Relaxed structures from a DFT study of these cases:
- Hf(NO3)4 adsorbed on a full inhibitor layer of aniline (bound by aniline → C6H6N* + ½ H2; 5.4 per nm²) on bare Cu(111)
- the reaction Hf(NO3)4 → HfN4O12* (with its ring open) at a full inhibitor layer of aniline (bound by aniline → C6H6N* + ½ H2; 5.4 per nm²) on bare Cu(111)
- the reaction [C6H5N]H* + Hf(NO3)4 → [C6H5N]Hf(NO3)3* + HNO3 at a full inhibitor layer of aniline (bound by aniline → C6H6N* + ½ H2; 5.4 per nm²) on bare Cu(111)
- Hf(NO3)4 adsorbed on a full inhibitor layer of aniline (bound by aniline → C6H6N* + ½ H2; 5.4 per nm²), less one molecule per cell, on bare Cu(111)
- the reaction Hf(NO3)4 → HfN4O12* (with its ring open) at a full inhibitor layer of aniline (bound by aniline → C6H6N* + ½ H2; 5.4 per nm²), less one molecule per cell, on bare Cu(111)
- the reaction [C6H6N]* + Hf(NO3)4 → NO3* + [C6H6N]Hf(NO3)3 at a full inhibitor layer of aniline (bound by aniline → C6H6N* + ½ H2; 5.4 per nm²), less one molecule per cell, on bare Cu(111)

They can include metastable forms and reference structures, such as a clean host or a free molecule. Learned potentials proposed many of the starting structures, and made any amorphous part.

A slab (C42Cu108H42HfN11O12), relaxed in r2SCAN+rVV10 with the first 54 atoms held:
216
Lattice="13.0813 0 0 -6.5407 11.3288 0 0 0 32.5" pbc="T T F"
Cu 2.907 0 6
Cu 7.267 0 6
Cu 11.628 0 6
Cu 0.727 1.259 6
Cu 5.087 1.259 6
Cu 9.448 1.259 6
Cu -1.454 2.518 6
Cu 2.907 2.518 6
Cu 7.267 2.518 6
Cu 0.727 3.776 6
Cu 5.087 3.776 6
Cu 9.448 3.776 6
Cu -1.454 5.035 6
Cu 2.907 5.035 6
Cu 7.267 5.035 6
Cu -3.634 6.294 6
Cu 0.727 6.294 6
Cu 5.087 6.294 6
Cu -1.454 7.553 6
Cu 2.907 7.553 6
Cu 7.267 7.553 6
Cu -3.634 8.811 6
Cu 0.727 8.811 6
Cu 5.087 8.811 6
Cu -5.814 10.07 6
Cu -1.453 10.07 6
Cu 2.907 10.07 6
Cu 1.454 0 8.056
Cu 5.814 0 8.056
Cu 10.174 0 8.056
Cu -0.727 1.259 8.056
Cu 3.634 1.259 8.056
Cu 7.994 1.259 8.056
Cu 1.454 2.518 8.056
Cu 5.814 2.518 8.056
Cu 10.174 2.518 8.056
Cu -0.727 3.776 8.056
Cu 3.634 3.776 8.056
Cu 7.994 3.776 8.056
Cu -2.907 5.035 8.056
Cu 1.454 5.035 8.056
Cu 5.814 5.035 8.056
Cu -0.727 6.294 8.056
Cu 3.634 6.294 8.056
Cu 7.994 6.294 8.056
Cu -2.907 7.553 8.056
Cu 1.454 7.553 8.056
Cu 5.814 7.553 8.056
Cu -5.087 8.811 8.056
Cu -0.727 8.811 8.056
Cu 3.634 8.811 8.056
Cu -2.907 10.07 8.056
Cu 1.454 10.07 8.056
Cu 5.814 10.07 8.056
Cu 6.539 1.205 10.1
Cu 10.895 1.225 10.069
Cu 2.174 1.278 10.111
Cu -0.004 2.483 10.1
Cu 4.353 2.496 10.085
Cu 8.713 2.513 10.062
Cu 2.172 3.775 10.103
Cu 6.492 3.752 10.097
Cu 10.904 3.76 10.068
Cu 4.316 5 10.133
Cu 8.731 5.037 10.09
Cu 0.008 5.057 10.084
Cu -2.211 6.292 10.108
Cu 2.186 6.311 10.133
Cu 6.551 6.281 10.09
Cu 4.356 7.536 10.09
Cu -2.183 8.797 10.079
Cu 2.172 8.794 10.109
Cu 4.387 10.024 10.09
Cu -4.364 10.055 10.113
Cu -6.522 11.313 10.103
Cu -2.222 11.304 10.124
Cu 2.152 11.319 10.073
Cu -4.359 7.56 10.156
Cu 0.029 7.556 10.161
Cu 6.528 8.743 10.178
Cu -0.023 10.048 10.15
Cu 7.261 4.939 12.048
Cu 5.107 6.225 12.047
Cu 2.944 10.136 12.012
Cu 5.107 1.211 12.07
Cu 9.455 1.268 12.082
Cu 7.287 2.468 12.06
Cu 11.597 2.485 12.096
Cu 2.952 2.583 12.143
Cu 0.67 3.74 12.057
Cu 9.466 3.734 12.089
Cu -1.479 5.004 12.065
Cu -1.43 7.513 12.081
Cu 7.228 9.996 12.098
Cu 5.086 11.318 12.092
Cu 2.801 0.089 12.154
Cu 0.672 1.274 12.23
Cu 5.115 3.734 12.239
Cu 2.79 5.097 12.183
Cu -3.602 6.265 12.234
Cu 0.691 6.319 12.247
Cu 2.984 7.599 12.171
Cu -3.59 8.826 12.171
Cu -1.495 10.047 12.159
Cu 7.273 0 12.256
Cu 7.297 7.416 12.293
Cu 0.792 8.831 12.259
Cu 5.13 8.762 12.289
N 1.824 0.771 13.813
N 3.976 3.271 13.802
H 8.253 4.116 13.838
N 3.967 8.216 13.841
N -2.614 9.626 13.785
H -0.537 4.145 13.935
N 1.639 5.767 13.892
N 8.49 6.812 13.891
N 0.742 10.158 13.864
H 5.338 5.841 14.025
H -5.339 9.494 13.999
H -3.061 10.516 14.009
H 3.385 4.05 14.099
H 9.488 0.378 14.157
H 2.24 1.624 14.18
H 6.242 1.838 14.246
H 2.268 6.487 14.24
H 3.514 9.067 14.173
H -0.189 9.883 14.174
H -1.513 7.185 14.276
H -4.288 7.713 14.256
C 8.382 4.547 14.839
C -5.685 10.1 14.842
C 1.171 0.132 14.878
C -0.089 4.341 14.915
C 4.376 2.622 14.989
C 1.028 5.181 15.01
C 8.47 5.935 14.989
C 5.01 6.281 14.973
C 4.32 7.496 14.997
C -2.287 9.062 15.029
C 1.484 10.384 15.036
C 5.572 1.91 15.104
C 2.6 11.23 15.076
C -1.719 7.791 15.163
H 8.413 2.614 15.745
H -1.575 3.175 15.912
C 8.46 3.682 15.918
H 6.571 8.409 15.858
C 6.776 9.47 15.91
C 0.838 0.846 16.035
C -0.691 3.791 16.037
H 1.054 1.903 16.082
C 3.583 2.76 16.137
H 2.669 3.337 16.072
H 5.895 4.686 16.092
C 5.343 5.616 16.145
H -2.979 10.792 16.116
H 0.215 9.136 16.244
C -2.554 9.796 16.199
C 1.056 9.817 16.25
C 9.771 0.208 16.276
H 10.633 0.866 16.268
C 5.97 1.394 16.33
C 1.519 5.446 16.301
C 8.598 6.427 16.297
C 3.98 8.018 16.252
H 3.474 8.969 16.299
H 6.924 0.894 16.41
H 2.378 6.095 16.415
C -1.454 7.264 16.418
H -1.055 6.265 16.496
H 8.675 7.497 16.46
C 6.447 10.193 17.05
C 0.217 0.22 17.102
C 8.599 4.186 17.206
C -0.182 4.048 17.307
C 3.976 2.23 17.356
C 0.929 4.881 17.422
C 8.659 5.565 17.381
C 4.995 6.149 17.382
C 4.312 7.358 17.424
C -2.274 9.268 17.449
C 1.669 10.145 17.448
C 5.18 1.547 17.463
C 2.757 11.016 17.476
C -1.725 7.996 17.569
H 5.94 9.704 17.871
H -0.046 0.809 17.974
H 8.657 3.513 18.054
H 3.339 2.371 18.222
H -0.653 3.625 18.185
H 5.268 5.629 18.293
H -2.492 9.858 18.332
H 5.511 1.145 18.413
H 1.342 5.107 18.4
H 8.765 5.986 18.374
H 4.028 7.8 18.372
H 1.296 9.705 18.367
H 3.246 11.271 18.409
H -1.519 7.571 18.544
O -4.768 8.277 19.625
O 6.161 8.429 20.03
O 5.291 11.281 20.034
N 7.406 8.721 20.247
O -0.685 2.03 20.456
O 3.597 9.027 20.567
N 12.248 0.906 20.815
O 1.6 9.737 21.133
O 7.539 9.565 21.226
N 2.776 9.722 21.292
Hf 5.39 9.741 21.587
O 12.479 0.488 22.013
O 3.395 10.403 22.207
O 5.214 7.898 22.735
O 5.858 9.708 23.705
N 5.586 8.448 23.855
O 5.665 7.867 24.884

A slab (C42Cu108H42HfN11O12), relaxed in r2SCAN+rVV10 with the first 54 atoms held:
216
Lattice="13.0813 0 0 -6.5407 11.3288 0 0 0 32.5" pbc="T T F"
Cu 2.907 0 6
Cu 7.267 0 6
Cu 11.628 0 6
Cu 0.727 1.259 6
Cu 5.087 1.259 6
Cu 9.448 1.259 6
Cu -1.454 2.518 6
Cu 2.907 2.518 6
Cu 7.267 2.518 6
Cu 0.727 3.776 6
Cu 5.087 3.776 6
Cu 9.448 3.776 6
Cu -1.454 5.035 6
Cu 2.907 5.035 6
Cu 7.267 5.035 6
Cu -3.634 6.294 6
Cu 0.727 6.294 6
Cu 5.087 6.294 6
Cu -1.454 7.553 6
Cu 2.907 7.553 6
Cu 7.267 7.553 6
Cu -3.634 8.811 6
Cu 0.727 8.811 6
Cu 5.087 8.811 6
Cu -5.814 10.07 6
Cu -1.453 10.07 6
Cu 2.907 10.07 6
Cu 1.454 0 8.056
Cu 5.814 0 8.056
Cu 10.174 0 8.056
Cu -0.727 1.259 8.056
Cu 3.634 1.259 8.056
Cu 7.994 1.259 8.056
Cu 1.454 2.518 8.056
Cu 5.814 2.518 8.056
Cu 10.174 2.518 8.056
Cu -0.727 3.776 8.056
Cu 3.634 3.776 8.056
Cu 7.994 3.776 8.056
Cu -2.907 5.035 8.056
Cu 1.454 5.035 8.056
Cu 5.814 5.035 8.056
Cu -0.727 6.294 8.056
Cu 3.634 6.294 8.056
Cu 7.994 6.294 8.056
Cu -2.907 7.553 8.056
Cu 1.454 7.553 8.056
Cu 5.814 7.553 8.056
Cu -5.087 8.811 8.056
Cu -0.727 8.811 8.056
Cu 3.634 8.811 8.056
Cu -2.907 10.07 8.056
Cu 1.454 10.07 8.056
Cu 5.814 10.07 8.056
Cu 6.534 1.209 10.097
Cu 10.892 1.232 10.075
Cu 2.175 1.28 10.138
Cu -0.001 2.477 10.113
Cu 4.347 2.5 10.088
Cu 8.712 2.514 10.066
Cu 6.489 3.748 10.097
Cu 2.175 3.778 10.115
Cu 10.904 3.753 10.073
Cu 4.32 5.002 10.138
Cu 8.73 5.028 10.092
Cu 0.005 5.054 10.094
Cu -2.217 6.279 10.108
Cu 2.187 6.316 10.131
Cu 6.551 6.279 10.088
Cu 0.027 7.55 10.149
Cu 4.361 7.537 10.085
Cu -2.185 8.789 10.079
Cu 2.175 8.8 10.094
Cu -0.031 10.047 10.141
Cu 4.387 10.034 10.079
Cu -4.352 10.058 10.112
Cu -6.523 11.32 10.097
Cu -2.224 11.303 10.128
Cu 2.146 11.326 10.071
Cu -4.358 7.553 10.16
Cu 6.535 8.744 10.163
Cu 7.257 4.939 12.04
Cu 2.931 10.159 11.999
Cu 11.624 0.005 12.089
Cu 5.1 1.215 12.065
Cu 9.451 1.267 12.097
Cu 7.286 2.459 12.064
Cu 11.6 2.49 12.121
Cu 0.672 3.74 12.065
Cu 9.463 3.727 12.103
Cu -1.48 4.985 12.086
Cu 5.112 6.238 12.056
Cu -1.434 7.49 12.063
Cu 7.254 10.014 12.062
Cu 2.818 0.091 12.194
Cu 2.961 2.605 12.173
Cu 2.816 5.131 12.187
Cu 9.453 6.237 12.247
Cu 3.011 7.639 12.154
Cu -3.605 8.809 12.18
Cu 0.794 8.809 12.212
Cu 5.144 8.801 12.243
Cu -1.52 10.03 12.159
Cu 0.711 11.318 12.241
Cu 0.669 1.25 12.273
Cu 5.119 3.735 12.252
Cu 0.689 6.292 12.252
Cu 7.282 7.43 12.293
N 3.964 3.318 13.836
N 3.939 8.445 13.803
N -2.595 9.472 13.812
N 0.681 10.109 13.814
N 1.811 0.79 13.859
H 7.581 4.18 13.855
N 1.817 5.884 13.851
N 8.402 6.787 13.888
H -1.584 6.938 14.044
H 7.192 9.664 14
H 0.35 3.61 14.118
H 3.479 4.174 14.106
H 2.313 6.729 14.129
H 3.466 9.312 14.062
H -0.231 9.735 14.076
H -3.022 10.344 14.122
H 5.426 1.034 14.181
H 2.251 1.652 14.173
H 5.199 6.055 14.198
H -4.33 7.666 14.263
H 8.934 0.791 14.363
C 7.896 4.568 14.832
C 1.455 0.079 15.015
C 4.352 2.707 15.042
C 1.374 5.283 15.038
C 8.293 5.901 14.972
C -1.703 7.489 14.984
C 4.356 7.876 15.02
C -2.233 8.784 14.986
C -5.651 10.132 14.964
C 1.335 10.368 15.036
C 5.097 1.527 15.101
C 0.633 4.098 15.057
C 4.978 6.628 15.105
C 8.714 0.145 15.214
H 7.529 2.672 15.746
C 7.854 3.692 15.905
H 6.78 8.4 16.028
H 0.415 8.695 16.03
H -1.05 5.812 16.128
C 7.183 9.4 16.109
H -0.376 2.619 16.225
H 3.39 4.208 16.241
C -1.397 6.834 16.166
C 4.135 8.581 16.211
C -2.432 9.398 16.232
C 1.033 9.577 16.157
H 3.722 9.578 16.161
H 6.051 0.076 16.344
C 1.72 0.617 16.285
C 5.468 0.983 16.322
C 3.977 3.3 16.258
C 0.209 3.531 16.25
C 1.686 5.878 16.273
C 5.344 6.102 16.336
C 8.613 6.331 16.269
H 2.259 6.8 16.29
H -2.86 10.39 16.265
H 2.165 1.602 16.359
H 5.842 5.145 16.374
H -4.168 7.36 16.426
C 9.168 0.497 16.479
H 9.787 1.379 16.594
C 8.197 4.132 17.179
C 8.567 5.462 17.348
C -1.572 7.468 17.392
C 4.462 8.034 17.44
C -2.096 8.755 17.414
C -5.617 9.94 17.358
C 1.461 9.949 17.421
C -5.089 11.223 17.438
C 5.107 1.591 17.519
C 4.355 2.759 17.475
C 0.539 4.121 17.468
C 1.283 5.298 17.465
C 5.07 6.787 17.515
C 2.245 11.087 17.594
H 8.156 3.451 18.021
H 7.263 9.344 18.237
H 8.829 5.838 18.332
H -1.329 6.949 18.311
H 4.255 8.6 18.34
H 1.176 9.343 18.275
H 1.693 0.335 18.401
O 11.788 1.541 18.396
H 4.055 3.26 18.389
H 0.211 3.673 18.397
H 1.548 5.779 18.4
H -2.263 9.266 18.356
H 5.413 1.155 18.463
H 5.351 6.36 18.47
H 9.098 0.066 18.585
O 5.114 10.824 19.169
N 11.934 0.755 19.274
O -4.402 8.344 20.378
O 12.386 1.058 20.45
O 6.5 8.526 20.58
N 7.713 8.983 20.638
O 3.878 9.033 20.956
O -5.34 10.23 21.006
O 1.814 9.733 21.191
N 2.985 9.92 21.257
Hf 5.574 10.378 21.258
O 3.517 11.045 21.628
O 12.596 0.234 23.016
O 5.66 9.459 23.234
N 5.972 10.566 23.842
O 6.159 10.652 25.008

A slab (C42Cu108H42HfN11O12), relaxed in r2SCAN+rVV10 with the first 54 atoms held:
216
Lattice="13.0813 0 0 -6.5407 11.3288 0 0 0 32.5" pbc="T T F"
Cu 2.907 0 6
Cu 7.267 0 6
Cu 11.628 0 6
Cu 0.727 1.259 6
Cu 5.087 1.259 6
Cu 9.448 1.259 6
Cu -1.454 2.518 6
Cu 2.907 2.518 6
Cu 7.267 2.518 6
Cu 0.727 3.776 6
Cu 5.087 3.776 6
Cu 9.448 3.776 6
Cu -1.454 5.035 6
Cu 2.907 5.035 6
Cu 7.267 5.035 6
Cu -3.634 6.294 6
Cu 0.727 6.294 6
Cu 5.087 6.294 6
Cu -1.454 7.553 6
Cu 2.907 7.553 6
Cu 7.267 7.553 6
Cu -3.634 8.811 6
Cu 0.727 8.811 6
Cu 5.087 8.811 6
Cu -5.814 10.07 6
Cu -1.453 10.07 6
Cu 2.907 10.07 6
Cu 1.454 0 8.056
Cu 5.814 0 8.056
Cu 10.174 0 8.056
Cu -0.727 1.259 8.056
Cu 3.634 1.259 8.056
Cu 7.994 1.259 8.056
Cu 1.454 2.518 8.056
Cu 5.814 2.518 8.056
Cu 10.174 2.518 8.056
Cu -0.727 3.776 8.056
Cu 3.634 3.776 8.056
Cu 7.994 3.776 8.056
Cu -2.907 5.035 8.056
Cu 1.454 5.035 8.056
Cu 5.814 5.035 8.056
Cu -0.727 6.294 8.056
Cu 3.634 6.294 8.056
Cu 7.994 6.294 8.056
Cu -2.907 7.553 8.056
Cu 1.454 7.553 8.056
Cu 5.814 7.553 8.056
Cu -5.087 8.811 8.056
Cu -0.727 8.811 8.056
Cu 3.634 8.811 8.056
Cu -2.907 10.07 8.056
Cu 1.454 10.07 8.056
Cu 5.814 10.07 8.056
Cu 8.698 0.002 10.039
Cu 6.519 1.242 10.057
Cu 10.899 1.216 10.095
Cu 2.192 1.261 10.135
Cu 0.021 2.465 10.107
Cu 4.342 2.497 10.089
Cu 8.721 2.521 10.086
Cu 10.904 3.744 10.068
Cu 2.182 3.773 10.108
Cu 6.479 3.764 10.084
Cu 0.01 5.042 10.082
Cu 4.319 5.006 10.131
Cu 8.725 5.038 10.085
Cu -2.22 6.279 10.111
Cu 2.186 6.316 10.121
Cu 6.543 6.29 10.079
Cu 0.019 7.539 10.144
Cu 4.352 7.545 10.087
Cu -2.177 8.794 10.099
Cu 2.153 8.798 10.113
Cu 6.536 8.753 10.145
Cu 4.384 10.038 10.107
Cu -4.342 10.052 10.104
Cu 6.539 11.315 10.138
Cu -4.357 7.565 10.156
Cu -0.027 10.028 10.156
Cu -2.204 11.278 10.153
Cu 7.246 4.953 12.024
Cu 2.817 10.117 11.995
Cu 7.218 0.04 12.074
Cu 5.105 1.212 12.071
Cu 9.398 1.362 12.127
Cu -1.424 2.492 12.071
Cu 7.245 2.5 12.053
Cu 0.694 3.723 12.073
Cu 9.465 3.776 12.096
Cu -1.449 4.99 12.064
Cu 5.103 6.23 12.057
Cu -1.433 7.48 12.068
Cu 7.294 9.987 12.059
Cu 2.88 0.034 12.189
Cu 2.945 2.582 12.167
Cu 5.088 3.731 12.241
Cu 2.836 5.138 12.172
Cu 0.69 6.263 12.208
Cu 9.432 6.261 12.229
Cu 3.018 7.667 12.173
Cu 5.195 8.731 12.225
Cu -3.557 8.804 12.191
Cu 5.157 11.296 12.248
Cu 0.738 1.214 12.266
Cu 7.288 7.435 12.267
Cu 0.745 8.866 12.289
Cu -1.431 10.012 12.323
O 10.058 0.01 13.215
N 3.91 3.296 13.826
H 6.979 4.36 13.831
N 1.834 5.894 13.799
N 4.053 8.502 13.809
N 1.884 0.625 13.859
N 8.3 6.771 13.876
N -2.571 9.335 13.888
H -1.533 6.8 14.027
H 2.274 6.78 14.048
H 3.675 9.432 13.987
H 7.269 9.487 14.003
H 3.462 4.171 14.094
H 5.075 0.853 14.169
H 2.312 1.488 14.187
N 0.842 8.943 14.202
H -3.015 10.187 14.223
H 8.072 0.279 14.341
H 0.688 3.441 14.257
O 10.285 4.317 14.263
H 5.202 6.111 14.336
H -4.353 7.605 14.272
H 0.491 8.042 14.514
N 12.01 0.372 14.771
C 7.391 4.677 14.798
O 9.55 2.363 14.908
C 8.025 5.911 14.947
C 4.221 2.648 15.031
C 1.474 5.311 15.027
C -1.733 7.283 14.992
C -2.265 8.577 15.034
C -5.557 9.945 14.965
C -4.981 11.22 15.008
C 4.817 1.386 15.089
O 11.991 1.609 15.056
N 10.192 3.457 15.111
C 0.908 4.042 15.144
C 4.263 7.913 15.058
C 4.873 6.669 15.216
C 0.995 9.733 15.299
C 1.389 11.088 15.283
O 4.791 11.049 15.632
H 6.689 2.877 15.69
C 7.203 3.813 15.864
H 6.726 8.281 16.038
H -1.094 5.554 16.068
C -1.489 6.556 16.146
H 2.189 6.996 16.137
C 7.198 9.251 16.115
H 3.326 9.512 16.127
C 3.915 3.277 16.247
O 10.77 3.524 16.243
H 3.441 4.248 16.233
C 1.729 6.022 16.207
C 8.423 6.26 16.246
C 3.849 8.579 16.225
C 1.817 0.432 16.277
C 5.1 0.79 16.307
C -2.549 9.097 16.307
H -0.994 11.137 16.319
H 2.273 1.41 16.35
H 8.07 1.555 16.438
C 0.646 3.512 16.398
H 8.899 7.216 16.406
H -2.992 10.079 16.381
C 8.097 0.463 16.489
H 0.264 2.51 16.466
C 5.105 6.158 16.481
H 5.587 5.203 16.58
H 0.38 8.162 16.632
C 0.74 9.18 16.585
Hf 10.432 1.389 16.701
C 7.61 4.173 17.144
C 8.216 5.412 17.322
C -1.764 7.095 17.399
C -5.628 9.805 17.364
C -5.04 11.065 17.432
C 4.818 1.436 17.505
C 4.223 2.69 17.463
C 1.436 5.498 17.455
C 4.094 8.07 17.488
C -2.3 8.375 17.465
C 0.893 4.226 17.564
C 4.739 6.85 17.627
C 1.334 11.2 17.739
C 0.927 9.872 17.761
O 12.182 1.361 17.968
H 7.417 3.521 17.985
H 8.534 5.727 18.31
H 1.65 6.091 18.338
H -1.584 6.508 18.291
H 7.2 9.258 18.264
O 4.184 11.143 18.273
H 1.713 0.19 18.393
H 5.05 0.958 18.45
O 9.571 2.233 18.37
H 3.983 3.221 18.378
H 3.772 8.634 18.355
H -2.549 8.821 18.422
H 0.66 3.788 18.526
H 7.976 0.454 18.643
H 4.949 6.432 18.604
N 11.803 0.354 18.699
H 0.715 9.379 18.704
O -2.122 3.832 18.97
N 9.876 3.314 19.14
O 5.863 11.321 19.66
O 9.021 3.64 19.929

A slab (C42Cu108H42HfN11O12), relaxed in r2SCAN+rVV10 with the first 54 atoms held:
216
Lattice="13.0813 0 0 -6.5407 11.3288 0 0 0 32.5" pbc="T T F"
Cu 2.907 0 6
Cu 7.267 0 6
Cu 11.628 0 6
Cu 0.727 1.259 6
Cu 5.087 1.259 6
Cu 9.448 1.259 6
Cu -1.454 2.518 6
Cu 2.907 2.518 6
Cu 7.267 2.518 6
Cu 0.727 3.776 6
Cu 5.087 3.776 6
Cu 9.448 3.776 6
Cu -1.454 5.035 6
Cu 2.907 5.035 6
Cu 7.267 5.035 6
Cu -3.634 6.294 6
Cu 0.727 6.294 6
Cu 5.087 6.294 6
Cu -1.454 7.553 6
Cu 2.907 7.553 6
Cu 7.267 7.553 6
Cu -3.634 8.811 6
Cu 0.727 8.811 6
Cu 5.087 8.811 6
Cu -5.814 10.07 6
Cu -1.453 10.07 6
Cu 2.907 10.07 6
Cu 1.454 0 8.056
Cu 5.814 0 8.056
Cu 10.174 0 8.056
Cu -0.727 1.259 8.056
Cu 3.634 1.259 8.056
Cu 7.994 1.259 8.056
Cu 1.454 2.518 8.056
Cu 5.814 2.518 8.056
Cu 10.174 2.518 8.056
Cu -0.727 3.776 8.056
Cu 3.634 3.776 8.056
Cu 7.994 3.776 8.056
Cu -2.907 5.035 8.056
Cu 1.454 5.035 8.056
Cu 5.814 5.035 8.056
Cu -0.727 6.294 8.056
Cu 3.634 6.294 8.056
Cu 7.994 6.294 8.056
Cu -2.907 7.553 8.056
Cu 1.454 7.553 8.056
Cu 5.814 7.553 8.056
Cu -5.087 8.811 8.056
Cu -0.727 8.811 8.056
Cu 3.634 8.811 8.056
Cu -2.907 10.07 8.056
Cu 1.454 10.07 8.056
Cu 5.814 10.07 8.056
Cu 8.682 0.011 10.058
Cu 6.53 1.223 10.095
Cu 10.894 1.229 10.098
Cu 2.184 1.28 10.131
Cu 0.003 2.47 10.129
Cu 4.345 2.509 10.084
Cu 8.715 2.512 10.081
Cu 10.91 3.737 10.086
Cu 2.178 3.786 10.115
Cu 6.484 3.764 10.091
Cu 4.318 5.01 10.137
Cu 8.722 5.034 10.089
Cu 0.005 5.051 10.097
Cu -2.226 6.267 10.113
Cu 2.184 6.321 10.133
Cu 6.55 6.287 10.093
Cu 0.017 7.538 10.136
Cu 4.364 7.538 10.077
Cu -2.18 8.785 10.075
Cu 2.17 8.799 10.089
Cu 6.552 8.754 10.139
Cu -0.026 10.048 10.132
Cu 4.377 10.036 10.089
Cu -4.339 10.055 10.104
Cu -6.531 11.319 10.123
Cu -2.216 11.304 10.122
Cu -4.356 7.55 10.163
Cu 2.815 10.124 11.988
Cu 5.074 1.238 12.061
Cu 9.385 1.349 12.149
Cu 7.25 2.493 12.064
Cu 0.694 3.749 12.078
Cu 9.453 3.754 12.087
Cu 7.258 4.945 12.054
Cu -1.466 4.98 12.093
Cu 5.121 6.23 12.066
Cu -1.443 7.473 12.059
Cu -1.547 10.022 12.147
Cu 7.296 9.999 12.065
Cu 5.15 11.284 12.15
Cu 7.168 0.011 12.222
Cu 2.852 0.068 12.181
Cu 11.636 2.495 12.154
Cu 2.949 2.621 12.168
Cu 5.108 3.746 12.246
Cu 2.835 5.169 12.194
Cu 3.045 7.676 12.16
Cu 5.228 8.725 12.188
Cu -3.598 8.777 12.176
Cu 0.761 8.78 12.181
Cu 0.722 1.237 12.265
Cu 9.445 6.217 12.271
Cu 0.687 6.279 12.261
Cu 7.309 7.422 12.303
O 10.122 0.014 13.207
N 3.948 3.326 13.833
N 1.881 6.006 13.844
N 4.046 8.564 13.758
N -2.59 9.381 13.83
N 0.582 10.101 13.758
N 1.883 0.722 13.851
N 8.373 6.794 13.922
H 3.746 9.534 13.882
H 7.101 4.376 13.987
H -0.326 9.671 13.953
H 2.333 1.586 14.147
H 3.49 4.198 14.097
H -1.457 6.889 14.075
H 2.327 6.897 14.063
H 7.221 9.615 14.085
H -3.046 10.237 14.141
H 5.134 0.893 14.219
H 0.706 3.609 14.3
H -4.268 7.643 14.272
H 5.092 6.155 14.478
O 12.007 1.811 14.647
H 8.146 1.07 14.708
O -2.402 4.398 14.779
C 7.468 4.75 14.95
C 1.559 0.031 15.027
C 4.309 2.717 15.045
C 8.113 5.988 15.034
C -1.63 7.428 15.013
C 4.359 8.106 15.042
C -2.219 8.697 15.006
C -5.578 10.095 15.029
C 1.111 10.338 15.042
N 11.822 0.715 15.109
C 4.907 1.456 15.127
C 1.574 5.427 15.084
C 0.985 4.166 15.198
C 4.883 6.839 15.304
C 8.096 0.268 15.435
O 9.685 2.676 15.683
N 10.494 3.667 15.702
H 0.648 8.36 15.712
H 3.772 9.967 15.928
H 6.736 3.021 15.955
C 0.995 9.339 16.018
C 7.245 3.968 16.069
C 4.134 8.968 16.128
C 4.043 3.391 16.247
H 3.58 4.367 16.208
H -0.845 5.818 16.172
C -1.288 6.801 16.202
H 2.367 7.083 16.208
H 6.799 8.438 16.17
C 7.24 9.424 16.209
C 1.861 0.602 16.273
H 2.342 1.57 16.306
C 1.895 6.112 16.268
C 8.531 6.403 16.311
C -2.473 9.29 16.252
H -2.964 10.252 16.281
O 11.418 0.74 16.402
C 5.22 0.905 16.362
C 0.758 3.607 16.445
H -4.049 7.356 16.415
H -0.873 11.253 16.405
H 0.323 2.621 16.505
C 5.144 6.451 16.609
C 8.276 0.535 16.795
O -1.971 3.771 16.839
H 5.55 5.471 16.793
H 8.151 1.584 17.076
C 7.649 4.402 17.33
C 8.3 5.629 17.435
C -1.52 7.416 17.426
C 4.389 8.57 17.428
C -2.123 8.668 17.439
C 1.244 9.591 17.356
C -5.547 10.008 17.437
C 4.96 1.587 17.545
C 4.367 2.841 17.475
C 1.648 5.552 17.511
C -4.969 11.271 17.457
C 1.083 4.289 17.612
Hf 10.365 1.929 17.656
C 4.893 7.3 17.68
C 1.571 10.874 17.77
H 1.127 8.792 18.077
H 7.371 3.832 18.207
H 4.213 9.267 18.24
H -1.252 6.909 18.346
H 1.822 0.42 18.398
H 4.149 3.403 18.376
H 8.624 5.999 18.402
H 1.92 6.109 18.401
H -2.342 9.168 18.377
H 7.319 9.477 18.357
H 5.217 1.141 18.499
O -0.707 1.876 18.625
H 0.895 3.834 18.576
H 5.107 6.976 18.692
H 1.649 11.112 18.822
O 8.657 2.047 19.127
O 10.893 0.419 19.161
N 12.103 0.852 19.344
O 10.327 3.361 19.382
N 9.18 2.997 19.828
O 12.867 0.345 20.102
O 8.642 3.489 20.769
